Relaxed structures from a DFT study of interstitial Ni inside the layer in free-standing monolayer 2H-MoTe2

They can include metastable forms and reference structures, such as a clean host or a free molecule. Learned potentials proposed many of the starting structures, and made any amorphous part.

A slab (Mo36NiTe72, charge -2, net moment 2 μB), relaxed in rev-vdW-DF2:
109
Lattice="21.2289 0 0 -10.6145 18.3848 0 0 0 20" pbc="T T F"
Te 0.089 2.096 8.123
Te 17.596 2.095 8.127
Te -1.772 5.264 8.088
Te -8.71 17.282 8.086
Te 5.169 17.285 8.091
Te 8.842 17.255 8.125
Te 3.57 2.019 8.221
Te 7.088 2.038 8.242
Te 10.602 2.038 8.244
Te 14.118 2.021 8.227
Te 1.764 5.146 8.221
Te 5.303 5.105 8.243
Te 12.384 5.105 8.247
Te 15.922 5.146 8.227
Te -3.546 8.218 8.239
Te 0.004 8.217 8.238
Te 3.539 8.183 8.241
Te 14.148 8.182 8.244
Te -5.298 11.24 8.24
Te 1.758 11.241 8.239
Te 5.297 11.227 8.243
Te 8.844 11.237 8.246
Te 12.391 11.225 8.243
Te -1.77 11.253 8.238
Te -7.039 14.268 8.238
Te -3.522 14.289 8.237
Te -0.016 14.289 8.238
Te 3.5 14.27 8.241
Te 7.039 14.282 8.225
Te 10.648 14.28 8.223
Te -5.263 17.344 8.237
Te 1.725 17.345 8.241
Te -1.769 17.351 8.24
Te 8.844 5.106 8.256
Te 7.075 8.17 8.256
Te 10.612 8.17 8.257
Ni 19.459 1.02 9.321
Mo 1.811 3.088 9.996
Mo 5.317 3.053 10.041
Mo 12.37 3.055 10.046
Mo 15.876 3.089 10.003
Mo -1.772 3.368 9.954
Mo 3.533 6.142 10.041
Mo 14.152 6.142 10.046
Mo -3.49 6.161 10.022
Mo -0.051 6.159 10.019
Mo -1.77 9.228 10.048
Mo 7.061 12.251 10.044
Mo 10.627 12.251 10.044
Mo -8.794 15.346 10.019
Mo -5.276 15.301 10.047
Mo 1.736 15.302 10.049
Mo 5.253 15.348 10.023
Mo 8.845 15.27 10
Mo -10.351 18.23 9.952
Mo 6.811 18.232 9.957
Mo -7.074 18.324 10.018
Mo 3.534 18.325 10.024
Mo 8.844 3.059 10.059
Mo 7.067 6.123 10.058
Mo 10.619 6.123 10.06
Mo -5.317 9.213 10.054
Mo 1.776 9.213 10.052
Mo 5.301 9.194 10.058
Mo 8.843 9.2 10.059
Mo 12.385 9.194 10.06
Mo -7.063 12.237 10.053
Mo 3.522 12.237 10.053
Mo -3.534 12.259 10.057
Mo -0.007 12.259 10.057
Mo -1.77 15.313 10.057
Mo -3.516 18.38 10.051
Mo -0.024 18.38 10.054
Te -0.034 2.022 11.672
Te 17.723 2.023 11.678
Te 8.846 17.401 11.675
Te 3.518 2.021 11.819
Te 14.168 2.022 11.826
Te 1.741 5.099 11.82
Te 15.947 5.102 11.824
Te -3.54 8.186 11.844
Te 0 8.184 11.842
Te -7.064 14.291 11.842
Te 3.525 14.29 11.844
Te 7.067 14.325 11.823
Te 10.623 14.324 11.822
Te -5.295 17.356 11.841
Te 1.754 17.355 11.845
Te 7.071 2.038 11.862
Te 10.615 2.039 11.865
Te 5.287 5.095 11.852
Te 8.842 5.105 11.863
Te 12.398 5.097 11.857
Te -1.77 5.182 11.911
Te 3.531 8.168 11.862
Te 7.073 8.17 11.863
Te 10.612 8.171 11.864
Te 14.155 8.17 11.865
Te -5.302 11.239 11.87
Te -1.77 11.243 11.871
Te 1.761 11.237 11.87
Te 5.304 11.238 11.864
Te 12.383 11.239 11.864
Te 8.844 11.255 11.854
Te -3.532 14.294 11.871
Te -0.009 14.294 11.872
Te -8.779 17.324 11.909
Te 5.24 17.325 11.914
Te -1.771 17.354 11.87
